Relaxed structures: amorphous Si20In10Te70

A learned potential made each cell by melting and quenching, and DFT then relaxed it at 0 K.

A cell of the glass, with its volume free (10 In, 20 Si and 70 Te atoms), relaxed in r2SCAN+rVV10:
100
Lattice="15.202 0 0 0 15.202 0 0 0 15.202" pbc="T T T"
Te 10.261 11.439 0.064
Te 2.269 8.346 0.185
In 7.552 7.757 0.463
Te 10.245 14.117 0.779
Te 0.018 3.282 0.944
Te 6.097 5.361 1.102
Te 8.969 2.031 1.328
Te 4.288 1.241 1.421
In 11.644 7.709 1.476
Si 14.119 13.128 1.664
In 3.944 7.085 2.038
Te 10.97 5.026 2.099
Si 5.544 10.723 2.161
Te 15.073 10.829 2.224
Te 3.337 12.039 2.182
Si 9.326 11.066 2.375
Si 11.998 13.633 2.53
Te 9.126 8.539 2.734
Te 0.695 14.599 2.737
In 13.149 3.321 2.806
Te 7.284 12.333 3.105
Te 14.728 6.78 3.317
Te 13.136 9.151 3.49
Te 5.296 8.85 3.791
Te 12.543 0.514 3.874
In 8.31 3.285 3.924
Te 6.424 1.204 3.962
Te 2.811 5.43 3.991
Te 11.056 11.851 4.12
Te 7.168 5.776 4.603
Si 2.523 11.498 4.567
Te 2.49 2.023 4.709
Si 1.141 13.412 4.949
Si 4.859 2.562 5.301
Si 4.919 4.892 5.252
Te 14.162 3.486 5.446
Si 13.634 5.889 5.425
Te 1.42 9.374 5.441
Te 11.205 6.633 5.474
Te 10.229 0.105 5.557
Te 10.16 2.834 5.96
Te 4.628 11.445 5.987
Si 2.474 15.043 6.008
Te 4.858 14.178 6.164
Te 14.372 13.002 6.42
Te 8.001 9.576 6.526
Si 4.513 5.496 7.494
Te 14.414 6.838 7.652
Te 4.356 7.99 7.707
In 0.583 10.878 7.7
Te 5.297 1.924 7.778
Te 11.994 8.211 7.754
Te 8.336 0.069 7.997
Te 9.557 11.206 8.113
Te 1.34 0.45 8.185
Te 2.2 4.7 8.222
Si 6.703 8.541 8.456
Si 2.941 2.329 8.737
Te 12.388 0.221 8.791
Te 6.247 4.513 9.017
Te 7.506 12.784 9.113
Te 11.915 4.365 9.226
Te 2.924 11.443 9.204
Si 10.109 0.698 9.698
Te 8.153 6.826 9.699
Te 13.857 10.016 9.665
Te 9.542 3.16 10.126
Te 6.258 10.18 10.385
In 13.118 2.067 10.693
Te 4.431 14.732 10.717
Te 0.048 13.61 10.974
Te 3.539 2.128 11.172
Te 12.299 6.145 11.349
Si 1.625 11.706 11.325
Te 1.333 7.419 11.386
Te 8.621 9.095 11.431
Te 10.736 12.351 11.525
Si 0.309 9.732 11.583
Te 0.195 3.248 11.685
Te 9.717 14.867 11.971
Te 5.272 7.047 12.479
In 13.298 12.575 12.727
Si 13.52 4.46 12.862
Te 6.974 3.171 12.994
Si 4.277 14.079 13.177
Te 3.215 11.753 13.296
Te 12 2.509 13.449
Si 2.879 6.969 13.381
Te 9.265 6.626 13.679
Te 14.27 10.055 13.777
Si 5.37 4.953 13.875
Te 11.768 8.293 13.876
Te 2.88 4.475 13.967
Te 6.527 13.726 14.221
Te 2.847 0.671 14.285
In 9.695 3.936 14.556
Te 14.227 14.326 14.699
Te 14.455 5.608 14.906
Te 6.072 9.995 15.008
In 6.593 1.208 15.115

A cell of the glass, with its volume free (10 In, 20 Si and 70 Te atoms), relaxed in r2SCAN+rVV10:
100
Lattice="15.2371 0 0 0 15.2371 0 0 0 15.2371" pbc="T T T"
Te 14.869 12.129 0.293
Te 6.807 5.992 0.427
In 13.507 9.654 0.442
In 10.915 2.239 0.453
Si 0.82 6.641 0.522
In 12.544 13.848 0.531
Te 13.941 5.229 0.818
Te 13.442 1.204 0.947
Te 7.771 11.968 1.053
Si 9.991 10.85 1.183
Te 5.512 1.418 1.33
Si 7.154 8.301 1.355
Te 9.811 4.392 1.961
In 3.246 4.99 2.171
Te 9.617 8.512 2.151
Si 2.446 14.332 2.181
Te 3.884 12.307 2.302
In 7.947 0.195 2.475
Te 1.712 2.679 2.48
Te 11.324 12.4 2.64
Si 3.557 1.009 2.939
Te 1.658 7.202 2.964
Te 13.226 8.495 3.004
Te 5.552 8.902 3.185
Te 5.722 4.742 3.37
Te 0.2 14.104 3.426
Te 14.669 10.705 3.927
Te 8.637 2.556 3.996
Te 14.073 3.749 4.097
Te 7.887 13.072 4.18
Te 12.167 0.525 4.743
Si 5.854 6.895 4.676
In 5.036 13.29 4.654
Te 4.66 0.791 5.178
Te 11.715 4.696 5.201
In 0.504 5.729 5.262
Te 8.236 6.422 5.479
Si 10.648 2.366 5.552
Te 3.177 9.859 5.568
Te 10.934 10.396 5.813
Te 0.901 0.03 5.938
Te 2.784 4.059 5.974
Te 3.904 7.142 6.333
In 0.376 9.809 6.456
Si 13.788 0.721 6.684
Te 7.09 10.091 6.807
Te 4.028 12.057 7.006
Te 8.4 13.864 6.967
Te 14.744 7.317 7.311
Si 9.193 11.475 7.262
Si 8.29 7.977 7.48
Te 13.869 3.11 7.609
Te 9.626 1.993 7.837
Te 10.778 8.495 8.049
Te 0.5 11.978 8.312
Te 5.474 2.931 8.432
Si 2.988 3.27 8.355
Te 12.727 14.449 8.415
Te 1.825 1.046 8.882
Te 10.581 4.389 8.904
Te 6.917 6.853 9.279
Te 4.85 14.387 9.569
Si 14.903 2.154 9.666
Te 9.964 11.14 9.652
Te 2.602 8.626 9.792
Te 2.413 4.939 10.129
Si 8.846 5.57 10.285
Si 1.13 10.597 10.328
Te 8.793 13.674 10.251
Si 13.716 0.291 10.49
Si 5.544 1.452 10.485
Te 6.365 10.488 10.51
Te 10.578 7.235 10.941
Si 6.421 12.983 10.934
Te 7.977 1.585 11.132
Si 0.4 3.826 11.132
Te 14.074 9.967 11.228
Te 14.21 5.832 11.549
Si 4.129 9.738 11.487
Te 0.387 14.333 11.594
Te 11.743 0.749 11.982
Te 2.638 11.714 12.062
Te 7.815 4.232 12.208
Te 4.018 2.262 12.307
In 14.136 12.306 12.779
Te 11.451 13.267 13.138
Te 4.759 7.955 13.171
Te 11.296 3.866 13.295
Te 0.249 2.617 13.369
Te 6.066 13.226 13.403
Si 13.792 4.45 13.63
Te 8.397 7.076 13.553
In 4.454 0.179 14.114
Te 0.387 8.496 14.193
Te 11.068 10.309 14.186
Te 2.767 5.477 14.646
Te 10.755 6.252 14.908
Te 6.203 9.998 14.924
Te 1.87 14.803 15.024
Te 9.05 0.27 15.163

A cell of the glass, with its volume free (10 In, 20 Si and 70 Te atoms), relaxed in r2SCAN+rVV10:
100
Lattice="15.3663 0 0 0 15.3663 0 0 0 15.3663" pbc="T T T"
Si 1.294 2.572 0.247
Te 14.295 3.512 0.162
Si 7.18 14.989 0.167
Si 5.914 11.574 0.417
Te 8.409 11.319 0.519
Te 1.391 7.945 0.623
Te 12.761 10.59 0.649
In 2.702 10.344 0.778
Te 10.376 3.363 1.127
Te 6.571 4.825 1.154
Te 14.091 15.023 1.748
In 5.498 7.618 1.984
In 14.683 9.066 2.212
Si 1.855 1.783 2.436
Si 8.747 4.727 2.45
In 10.507 15.038 2.468
Te 13.344 6.644 2.65
Te 4.84 10.728 2.553
Te 7.7 15.311 2.586
Te 4.297 1.32 2.745
Te 1.286 14.687 2.677
Te 9.793 7 2.837
Te 3.02 6.939 3.078
Te 11.706 2.112 3.262
In 5.442 3.703 3.555
Te 12.082 12.944 3.566
Te 0.566 11.024 3.8
Te 0.661 3.456 3.927
Te 7.521 8.135 3.936
Te 10.061 11.249 4.443
Te 8.143 3.563 4.653
Si 13.602 6.821 5.13
Te 4.325 5.583 5.298
Te 13.669 0.423 5.45
Te 0.642 6.898 5.85
Te 6.929 11.988 5.859
Si 0.053 2.139 6.035
In 7.179 5.995 5.991
Te 12.521 4.712 6.068
Te 12.703 8.965 6.192
Si 0.984 10.541 6.243
Te 9.513 15.078 6.167
Si 9.327 12.632 6.432
Te 3.49 9.775 6.748
Te 1.985 0.718 6.773
Te 5.14 14.364 6.885
Si 15.034 8.843 7.095
Te 0.687 12.836 7.179
Te 9.331 7.099 7.489
Te 7.019 9.821 7.471
Te 4.147 2.481 7.652
Te 14.519 3.807 7.713
In 11.954 15.175 7.656
Te 10.035 3.066 7.939
In 3.333 12.48 7.932
Te 6.481 4.357 8.425
Te 12.45 12.536 8.527
Te 2.577 5.766 8.699
Te 9.834 11.591 8.663
Si 5.238 0.546 8.966
Si 9.902 5.302 9.173
Si 3.723 9.312 9.373
Te 15.07 8.706 9.636
Te 11.578 1.667 9.739
Te 7.585 0.982 9.764
Si 4.845 5.69 9.796
Te 12.132 6.093 10.01
Si 2.038 7.83 10.023
Te 15.221 0.673 10.14
Te 5.794 8.025 10.111
Te 4.02 11.569 10.453
Te 8.251 5.116 11.118
Te 0.314 13.411 11.182
Te 4.252 15.095 11.156
Te 0.439 4.184 11.612
Te 11.553 10.622 11.745
Te 4.8 4.246 11.883
Si 6.71 15.331 11.911
Te 8.072 13.202 12.182
Si 0.033 1.82 12.357
Si 11.385 6.662 12.379
Te 2.176 7.497 12.537
Te 13.242 13.594 12.453
Te 9.815 8.639 12.564
Si 2.545 4.959 12.728
Te 0.76 10.665 12.69
Te 10.011 4.769 13.289
In 13.56 9.617 13.472
Te 13.218 1.835 13.635
Te 13.564 6.844 13.586
Te 1.731 0.783 13.905
Te 7.059 1.55 13.877
Te 4.815 10.178 13.934
Te 5.956 7.763 14.614
Si 8.696 13.488 14.609
Te 1.42 12.434 14.754
Te 10.91 14.606 14.947
Te 2.896 4.503 15.201
In 13.9 13.037 15.173
Te 4.947 13.851 15.245

A cell of the glass, with its volume free (10 In, 20 Si and 70 Te atoms), relaxed in r2SCAN+rVV10:
100
Lattice="15.3889 0 0 0 15.3889 0 0 0 15.3889" pbc="T T T"
Te 12.883 5.607 0.181
Te 13.215 1.593 0.43
Si 6.754 11.682 0.408
In 4.069 6.355 0.739
Te 1.689 12.72 0.835
Si 11.554 3.455 0.862
Te 1.521 5.186 0.862
In 7.644 4.723 1.128
Te 3.888 1.576 1.24
Si 8.527 12.968 1.246
In 3.105 10.398 1.488
Te 8.96 7.309 1.589
Si 5.03 14.715 1.706
Te 5.829 10.35 2.331
Te 7.487 15.079 2.322
Te 13.849 12.178 2.607
Si 13.232 0.992 2.899
Te 9.721 11.402 2.867
Te 1.461 8.76 3.011
Si 11.233 3.954 3.152
Te 10.893 6.446 3.521
Te 4.6 6.575 3.533
Te 11.006 15.282 3.48
Te 3.72 13.615 3.605
Te 15.198 14.898 3.567
Si 3.452 2.196 3.652
Si 11.626 12.857 3.671
Te 6.899 4.8 3.836
Te 2.595 4.59 3.976
Te 13.381 3.171 4.216
Te 9.225 2.882 4.261
Te 13.637 8.707 4.651
Te 1.32 1.582 4.897
Si 14.092 11.2 5.012
Te 5.462 1.647 5.114
Te 7.599 13.547 5.217
Si 5.241 14.507 5.402
In 2.159 9.643 5.534
Te 12.096 12.289 6.094
Te 9.479 9.038 6.244
Te 5.076 9.753 6.221
Te 0.774 12.003 6.173
Te 12.163 5.72 6.485
Si 11.875 8.3 6.461
Te 9.927 3.9 6.976
Te 1.927 7.427 7.231
Te 5.92 6.004 7.533
Te 4.072 13.657 7.484
Te 14.926 4.471 7.601
Te 7.935 1.503 7.831
Te 7.926 12.491 7.793
Te 10.857 15.243 7.837
Te 1.975 3.102 7.871
Si 4.312 7.895 7.875
Si 5.59 11.68 7.891
Te 12.973 9.397 8.444
Te 13.639 0.153 8.533
Te 5.31 2.023 8.809
Te 8.993 8.216 8.833
Te 1.329 0.232 9.089
In 13.502 2.823 9.374
Si 9.83 1.343 9.558
Si 10.895 9.511 9.915
Te 1.215 12.653 9.943
Te 10.869 3.661 9.981
In 5.551 4.961 10.136
Si 4.301 8.72 10.122
Te 2.603 4.551 10.254
Te 5.344 11.029 10.297
Te 13.751 12.192 10.358
Te 10.523 11.939 10.563
Te 1.836 8.831 10.779
Te 13.477 6.895 10.872
Si 5.919 1.543 11.231
In 1.799 2.011 11.316
Te 7.103 14.695 11.397
Te 7.431 3.481 11.693
Si 11.438 8.117 11.734
Te 5.515 7.307 11.753
Te 13.628 14.506 11.834
Te 9.57 0.354 11.864
Te 14.486 2.548 12.144
Te 9.472 6.636 12.266
Te 2.211 12.815 12.549
Te 3.963 0.952 12.707
In 14.118 5.257 12.999
Si 1.955 8.364 13.253
In 9.79 11.508 13.304
Te 1.56 5.795 13.483
Te 11.83 9.532 13.848
Te 7.406 10.212 13.868
Te 15.32 9.442 14.225
Si 0.514 11.924 14.156
Te 13.742 13.207 14.345
Te 5.77 4.933 14.53
Te 4.007 8.88 14.634
In 10.569 7.127 14.752
Te 5.224 13.475 14.893
Te 10.063 13.82 14.861
Te 9.406 3 15.128

A cell of the glass, with its volume free (10 In, 20 Si and 70 Te atoms), relaxed in r2SCAN+rVV10:
100
Lattice="15.3674 0 0 0 15.3674 0 0 0 15.3674" pbc="T T T"
Te 12.849 1.1 0.45
Te 12.611 6.188 0.591
Si 15.068 5.547 0.732
Te 1.903 12.363 1.094
Te 3.399 1.639 1.227
Si 15.167 1.588 1.285
Te 1.196 7.496 1.427
Si 14.977 13.177 1.612
Te 10.289 3.107 1.795
Te 4.423 9.576 1.981
Te 8.111 6.281 2.1
Te 13.417 11.272 2.25
In 5.382 6.962 2.348
Te 6.429 2.496 2.362
Te 0.217 3.767 2.487
In 2.749 14.63 2.539
Te 11.874 5.056 2.996
Te 10.284 0.164 3.121
Si 8.287 3.996 3.084
Te 9.66 12.567 3.16
Te 15.286 15.209 3.227
Te 7.74 9.696 3.381
In 7.521 0.385 3.833
Te 6.778 13.096 3.773
Te 13.849 7.799 4.074
Te 10.283 8.799 4.112
In 3.331 9.297 4.527
Si 14.204 10.327 4.511
Te 3.848 6.395 4.831
Te 3.147 2.419 4.943
Te 4.061 13.82 4.891
Si 10.461 11.097 5.161
Te 1.098 10.826 5.427
Te 13.207 2.744 5.477
Te 8.955 4.1 5.5
In 10.544 1.762 5.594
Si 7.154 9.801 5.887
Te 15.221 6.325 6.003
Si 4.548 0.651 6.147
Te 12.721 11.395 6.277
Te 6.982 0.977 6.539
Te 4.868 10.496 6.583
Te 7.607 7.461 6.762
Si 13.363 4.798 6.896
Te 0.575 14.442 6.949
Si 5.295 6.541 6.983
Te 1.623 3.301 7.097
Te 8.822 11.303 7.078
Te 11.326 6.218 7.307
Te 10.245 15.197 7.627
Si 1.52 1.025 8.181
Te 5.865 4.344 8.15
Te 12.788 0.395 8.446
Te 3.949 0.57 8.58
Te 3.742 7.532 8.737
Te 10.006 3.535 9.28
Te 14.172 4.199 9.263
Te 5.879 12.899 9.322
In 0.505 12.951 9.357
Te 14.814 8.656 9.49
Te 2.157 10.769 9.711
Si 12.252 2.486 9.781
In 12.551 7.016 9.754
Si 5.035 5.789 10.048
Te 10.978 9.543 10.168
Te 13.246 12.677 10.176
Te 6.518 9.912 10.302
Te 7.709 1.176 10.392
Te 0.588 1.505 10.481
Te 9.56 12.885 10.605
Si 13.392 10.267 10.81
Si 7.399 14.068 10.998
In 3.754 12.537 11.137
Te 7.02 6.993 11.203
Te 1.5 14.458 11.579
Te 3.551 4.594 11.725
Si 8.145 11.125 11.869
Te 4.218 1.896 11.976
In 10.619 4.21 12.045
Te 12.452 2.04 12.24
Te 12.194 6.418 12.464
Si 9.985 9.832 12.522
Si 8.015 1.634 12.879
Te 2.953 8.408 12.964
Si 6.984 12.853 13.005
Te 13.71 9.969 13.326
Te 8.211 4.066 13.37
In 5.582 7.697 13.593
Te 9.89 0.153 13.765
Te 0.597 5.144 13.791
Te 11.45 11.467 13.791
Te 4.671 12.31 13.755
Te 9.583 7.764 13.882
Te 5.841 1.085 14.05
Si 2.395 6.687 14.701
Te 1.409 1.082 14.801
Te 7.402 9.313 14.932
Te 13.815 14.052 14.86
Te 8.151 13.754 15.067
Te 4.609 5.502 15.331

A cell of the glass, with its volume free (10 In, 20 Si and 70 Te atoms), relaxed in r2SCAN+rVV10:
100
Lattice="15.1422 0 0 0 15.1422 0 0 0 15.1422" pbc="T T T"
Te 13.866 8.747 0
Te 2.245 11.088 0.853
In 5.082 1.617 1.117
Te 11.211 6.018 1.317
Te 4.984 8.461 1.255
Si 9.783 10.642 1.466
Si 8.198 12.365 1.475
Te 13.878 5.079 1.578
Te 3.924 4.144 1.692
Te 8.89 3.454 2.118
Si 1.553 0.922 2.313
Te 0.048 11.964 2.317
Te 9.71 14.192 2.301
Te 3.635 14.689 2.287
Te 8.929 8.473 2.509
Si 3.167 9.552 2.614
Te 11.454 11.983 2.845
Si 6.582 9.325 2.995
Te 7.026 1.666 3.329
Te 12.229 1.896 3.267
Te 1.587 7.608 3.271
Te 6.488 11.834 3.286
Te 1.527 3.23 3.473
Te 15.102 14.674 3.81
Te 12.845 9.046 3.861
In 5.552 4.049 3.999
Si 10.393 3.342 4.179
Te 7.449 6.039 4.39
In 0.454 10.035 4.489
Te 3.425 10.766 4.78
Te 14.445 2.146 5.07
Te 11.294 5.493 5.158
Te 5.773 8.148 5.19
In 2.961 6.877 5.751
Te 9.257 10.032 5.79
Si 11.734 9.766 5.969
Te 8.973 2.552 6.148
Te 2.868 14.639 6.072
Te 0.044 5.786 6.315
Te 4.012 4.27 6.448
Te 12.946 11.903 6.51
Te 5.484 14.91 6.911
Si 10 4.619 7.146
Te 9.045 13.968 7.185
Te 12.319 1.017 7.401
Te 0.535 9.862 7.472
Te 1.557 1.469 7.569
Si 14.374 7.691 7.825
Te 11.9 8.017 7.786
Si 8.907 11.513 7.803
Te 8.237 6.325 7.947
Te 2.871 8.42 8.13
Te 6.494 10.822 8.057
Te 0.36 4.326 8.701
Si 5.489 13.063 8.652
Si 10.974 14.543 8.724
In 5.432 4.983 8.883
Si 12.206 12.547 8.89
In 14.527 0.311 8.976
Te 11.242 4.138 9.266
Te 3.141 12.455 9.286
Te 6.985 2.672 9.753
Te 10.374 11.03 9.815
Te 14.513 12.808 9.843
Si 9.434 5.683 10.135
Te 14.519 6.753 10.22
Te 2.817 4.223 10.5
Te 5.444 7.241 10.765
Te 10.027 0.272 10.925
Te 6.531 13.588 10.932
Te 13.589 9.509 11.034
Te 2.756 0.756 11.445
Si 8.075 4.293 11.394
In 2.226 6.932 11.433
Te 14.14 1.523 11.524
Te 10.293 7.532 11.56
Si 4.285 12.486 11.552
Te 1.755 9.918 11.732
In 5.458 1.329 11.895
Si 12.18 0.241 12.375
Si 6.375 5.521 12.455
Te 4.404 10.242 12.727
Te 11.816 12.903 12.686
Te 9.709 3.229 12.934
Te 4.417 3.987 12.926
Te 13.549 4.961 12.875
Si 14.714 10.086 13.186
Te 2.981 13.816 13.207
In 10.053 5.864 13.83
Te 7.675 9.963 13.981
Te 14.183 12.413 14.039
Te 6.919 1.02 14.283
Te 2.017 6.492 14.314
Te 10.427 9.845 14.3
Te 7.264 12.735 14.303
Te 7.267 6.35 14.627
Si 14.681 6.406 14.585
In 13.933 2.831 14.735
Te 11.822 1.004 14.758
Te 1.152 1.325 15.026
